Relaxed structures: Fd-3m Si(100) on R-3m CuRhO2(01-12)

5 cells of Si(100) on 4 of CuRhO2(01-12), with [031] along [4-1-3-1]; the film is strained by +1.2% and −1.8% in the plane and +0.4% along its normal. The learned potential PET-MAD placed the film on the substrate, for up to three pairs of terminations. DFT then relaxed up to 6 Å on each side of the interface, with the rest of the substrate held and the rest of the film rigid, and the same atoms of each slab alone.

The interface (Cu36H10O72Rh36Si85), relaxed in r2SCAN+rVV10:
239
Lattice="6.1438 5.9614 0 -6.1438 5.9614 0 0 0 60.48" pbc="T T F"
O -0.004 1.341 7.317
O -3.076 7.302 7.317
O -0.004 7.302 7.317
O 3.068 7.302 7.317
Rh -1.54 2.519 7.79
Rh 1.532 2.519 7.79
Rh -1.54 8.481 7.79
Rh 1.532 8.481 7.79
Cu -3.076 5.627 7.977
Cu -0.004 5.627 7.977
Cu 3.068 5.627 7.977
Cu -0.004 11.588 7.977
O -3.076 3.828 8.31
O -0.004 3.828 8.31
O 3.068 3.828 8.31
O -0.004 9.789 8.31
O -1.535 2.162 9.752
O 1.537 2.162 9.752
O -1.535 8.123 9.752
O 1.537 8.123 9.752
Cu -4.605 6.34 10.214
Cu -1.533 6.34 10.214
Cu 1.539 6.34 10.214
Cu 4.611 6.34 10.214
Rh -3.073 3.388 10.306
Rh -0.001 3.388 10.306
Rh 3.071 3.388 10.306
Rh -0.001 9.349 10.306
O -4.609 4.618 10.851
O -1.537 4.618 10.851
O 1.535 4.618 10.851
O 4.607 4.618 10.851
O 0 2.958 12.314
O -3.072 8.919 12.314
O 0 8.919 12.314
O 3.072 8.919 12.314
Cu 0 1.212 12.857
Rh -1.536 4.193 12.857
Rh 1.536 4.193 12.857
Cu -3.072 7.174 12.857
Cu 0 7.174 12.857
Cu 3.072 7.174 12.857
Rh -1.536 10.155 12.857
Rh 1.536 10.155 12.857
O -3.072 5.428 13.401
O 0 5.429 13.401
O 3.072 5.428 13.401
O 0 11.39 13.401
O -1.536 3.749 14.853
O 1.536 3.749 14.853
O -1.536 9.711 14.853
O 1.536 9.711 14.853
Cu -1.536 2.004 15.397
Cu 1.536 2.004 15.397
Rh -3.072 4.985 15.397
Rh 0 4.985 15.397
Rh 3.072 4.985 15.397
Cu -1.536 7.965 15.397
Cu 1.536 7.965 15.397
Rh 0 10.946 15.397
O -4.608 6.22 15.941
O -1.536 6.22 15.941
O 1.536 6.22 15.941
O 4.608 6.22 15.941
O -3.072 4.541 17.393
O 0 4.541 17.393
O 3.072 4.541 17.393
O 0 10.502 17.393
Cu 0 2.796 17.937
Rh -4.608 5.776 17.937
Rh -1.536 5.776 17.937
Rh 1.536 5.776 17.937
Rh 4.608 5.776 17.937
Cu -3.072 8.757 17.937
Cu 0 8.757 17.937
Cu 3.072 8.757 17.937
O 0 1.05 18.481
O -3.072 7.011 18.481
O 0 7.011 18.481
O 3.072 7.011 18.481
O -4.608 5.332 19.933
O -1.536 5.332 19.933
O 1.536 5.332 19.933
O 4.608 5.332 19.933
Rh 0 0.606 20.477
Cu -1.536 3.587 20.477
Cu 1.536 3.587 20.477
Rh -3.072 6.568 20.477
Rh 0 6.568 20.477
Rh 3.072 6.568 20.477
Cu -1.536 9.548 20.477
Cu 1.536 9.548 20.477
O -1.536 1.841 21.021
O 1.536 1.841 21.021
O -1.536 7.803 21.021
O 1.536 7.803 21.021
O 0 0.163 22.473
O -3.072 6.124 22.473
O 0 6.124 22.473
O 3.072 6.124 22.473
Cu -3.072 4.378 23.017
Cu 0 4.378 23.017
Cu 3.072 4.378 23.017
Rh -4.608 7.359 23.017
Rh -1.536 7.359 23.017
Rh 1.536 7.359 23.017
Rh 4.608 7.359 23.017
Cu 0 10.34 23.017
O 0 2.633 23.561
O -3.072 8.594 23.561
O 0 8.594 23.561
O 3.072 8.594 23.561
O -4.592 6.876 25.015
O -1.525 6.913 25.002
O 1.526 6.895 25.011
O 4.604 6.893 24.996
Rh 0.013 2.164 25.546
Cu -1.519 5.145 25.485
Cu 1.514 5.14 25.524
Cu 4.576 5.142 25.5
Rh -0.003 8.149 25.548
Rh 3.081 8.12 25.543
Cu -4.57 5.149 25.641
Rh -3.07 8.145 25.556
O -1.52 3.405 25.994
O 1.529 3.416 26.07
O -1.557 9.386 26.053
O 1.546 9.345 26.151
O 0.017 1.623 27.518
O 3.084 7.544 27.502
O -3.016 7.612 27.526
O 0.023 7.615 27.48
Cu -0.066 5.834 27.834
Cu -3.081 5.793 27.856
Cu 3.069 5.77 27.982
Cu 0.107 11.806 28.033
Rh -1.563 2.81 28.132
Rh 1.609 8.798 28.141
Rh 1.553 2.712 28.234
Rh -1.437 8.786 28.212
O -3.055 4.105 28.531
O -0.157 4.227 28.74
O 3.098 4.093 28.831
O 0.112 10.11 28.769
Si 0.015 9.001 30.074
Si -0.842 4.62 30.296
Si -4.255 7.548 30.281
Si -1.772 2.431 30.365
Si 2.778 3.766 30.48
Si -2.531 6.156 31.186
Si 2.205 8.553 31.268
Si -0.072 1.409 31.565
Si 1.084 4.933 31.563
Si -1.402 9.764 31.712
Si -3.306 4.434 32.67
Si 1.682 6.811 32.786
Si -1.96 7.809 32.842
Si 5.424 5.617 32.942
Si 0.478 3.174 32.991
Si 2.364 2.555 34.218
Si -1.456 3.808 34.16
Si -5.023 4.976 34.208
Si 3.517 6.203 34.182
Si -0.12 7.347 34.207
Si -1.988 1.998 35.575
Si 2.927 4.382 35.575
Si -0.759 5.574 35.575
Si -4.446 6.767 35.575
Si 0.469 9.151 35.575
Si -0.145 1.401 36.919
Si 1.084 4.978 36.919
Si -2.603 6.171 36.919
Si 2.312 8.555 36.919
Si -1.374 9.747 36.919
Si 0.469 3.19 38.299
Si -3.217 4.382 38.299
Si 5.384 5.574 38.299
Si 1.698 6.767 38.299
Si -1.988 7.959 38.299
Si 2.312 2.594 39.644
Si -1.374 3.786 39.644
Si -5.06 4.978 39.644
Si 3.541 6.171 39.644
Si -0.145 7.363 39.644
Si -1.988 1.998 41.024
Si 2.927 4.382 41.024
Si -0.759 5.574 41.024
Si -4.446 6.767 41.024
Si 0.469 9.151 41.024
Si -0.145 1.401 42.369
Si 1.084 4.978 42.369
Si -2.603 6.171 42.369
Si 2.312 8.555 42.369
Si -1.374 9.747 42.369
Si 0.469 3.19 43.749
Si -3.217 4.382 43.749
Si 5.384 5.574 43.749
Si 1.698 6.767 43.749
Si -1.988 7.959 43.749
Si 2.312 2.594 45.094
Si -1.374 3.786 45.094
Si -5.06 4.978 45.094
Si 3.541 6.171 45.094
Si -0.145 7.363 45.094
Si -1.988 1.998 46.474
Si 2.927 4.382 46.474
Si -0.759 5.574 46.474
Si -4.446 6.767 46.474
Si 0.469 9.151 46.474
Si -0.144 1.404 47.812
Si 1.085 4.981 47.812
Si -2.601 6.173 47.812
Si 2.314 8.558 47.812
Si -1.372 9.75 47.812
Si 0.501 3.184 49.191
Si -3.185 4.377 49.191
Si 5.416 5.569 49.191
Si 1.73 6.761 49.191
Si -1.957 7.953 49.191
Si 2.349 2.592 50.533
Si -1.338 3.785 50.533
Si -5.024 4.977 50.533
Si 3.577 6.169 50.533
Si -0.109 7.361 50.533
Si 2.655 4.487 51.846
Si -1.031 5.679 51.846
Si -4.718 6.872 51.846
Si 3.884 8.064 51.846
Si 0.197 9.256 51.846
H 0.047 1.395 52.095
H 1.276 4.972 52.095
H -2.411 6.164 52.095
H 2.505 8.549 52.095
H -1.182 9.741 52.095
H -1.704 1.899 53.206
H 3.211 4.284 53.206
H -0.476 5.476 53.206
H -4.162 6.668 53.206
H 0.753 9.053 53.206

The strained slab of Fd-3m Si(100) alone (H10Si85), relaxed in r2SCAN+rVV10:
95
Lattice="6.1438 5.9614 0 -6.1438 5.9614 0 0 0 38.4" pbc="T T F"
Si -4.209 7.239 7.71
Si 0.275 8.363 7.702
Si -0.962 4.967 7.802
Si -1.697 2.84 8.307
Si 2.657 3.363 8.367
Si 2.216 8.611 9.032
Si -1.244 9.598 9.026
Si -0.007 1.405 9.072
Si 0.993 4.844 9.11
Si -2.608 6.107 9.061
Si 5.384 5.526 10.368
Si 1.717 6.7 10.379
Si -3.309 4.389 10.495
Si -1.913 7.827 10.492
Si 0.456 3.124 10.614
Si 2.364 2.508 11.842
Si -1.442 3.756 11.843
Si 3.554 6.11 11.767
Si -0.073 7.288 11.827
Si 1.008 10.899 11.835
Si -1.988 1.937 13.203
Si 2.927 4.322 13.203
Si -0.759 5.514 13.203
Si -4.446 6.706 13.203
Si 0.469 9.091 13.203
Si -0.145 1.341 14.548
Si 1.084 4.918 14.548
Si -2.603 6.11 14.548
Si 2.312 8.495 14.548
Si -1.374 9.687 14.548
Si 0.469 3.129 15.928
Si -3.217 4.322 15.928
Si 5.385 5.514 15.928
Si 1.698 6.706 15.928
Si -1.988 7.899 15.928
Si 2.312 2.533 17.273
Si -1.374 3.726 17.273
Si -5.06 4.918 17.273
Si 3.541 6.11 17.273
Si -0.145 7.303 17.273
Si -1.988 1.937 18.653
Si 2.927 4.322 18.653
Si -0.759 5.514 18.653
Si -4.446 6.706 18.653
Si 0.469 9.091 18.653
Si -0.145 1.341 19.998
Si 1.084 4.918 19.998
Si -2.603 6.11 19.998
Si 2.312 8.495 19.998
Si -1.374 9.687 19.998
Si 0.469 3.129 21.378
Si -3.217 4.322 21.378
Si 5.385 5.514 21.378
Si 1.698 6.706 21.378
Si -1.988 7.899 21.378
Si 2.312 2.533 22.722
Si -1.374 3.726 22.722
Si -5.06 4.918 22.722
Si 3.541 6.11 22.722
Si -0.145 7.303 22.722
Si -1.988 1.937 24.103
Si 2.927 4.322 24.103
Si -0.759 5.514 24.103
Si -4.446 6.706 24.103
Si 0.469 9.091 24.103
Si -0.144 1.344 25.441
Si 1.085 4.921 25.441
Si -2.601 6.113 25.441
Si 2.314 8.498 25.441
Si -1.372 9.69 25.441
Si 0.501 3.124 26.82
Si -3.185 4.316 26.82
Si 5.416 5.508 26.82
Si 1.73 6.701 26.82
Si -1.956 7.893 26.82
Si 2.349 2.532 28.161
Si -1.338 3.724 28.161
Si -5.024 4.917 28.161
Si 3.578 6.109 28.161
Si -0.109 7.301 28.161
Si 2.655 4.427 29.475
Si -1.031 5.619 29.475
Si -4.717 6.811 29.475
Si 3.884 8.004 29.475
Si 0.198 9.196 29.475
H 0.047 1.335 29.724
H 1.276 4.912 29.724
H -2.41 6.104 29.724
H 2.505 8.489 29.724
H -1.182 9.681 29.724
H -1.704 1.839 30.835
H 3.211 4.223 30.835
H -0.476 5.416 30.835
H -4.162 6.608 30.835
H 0.753 8.992 30.835
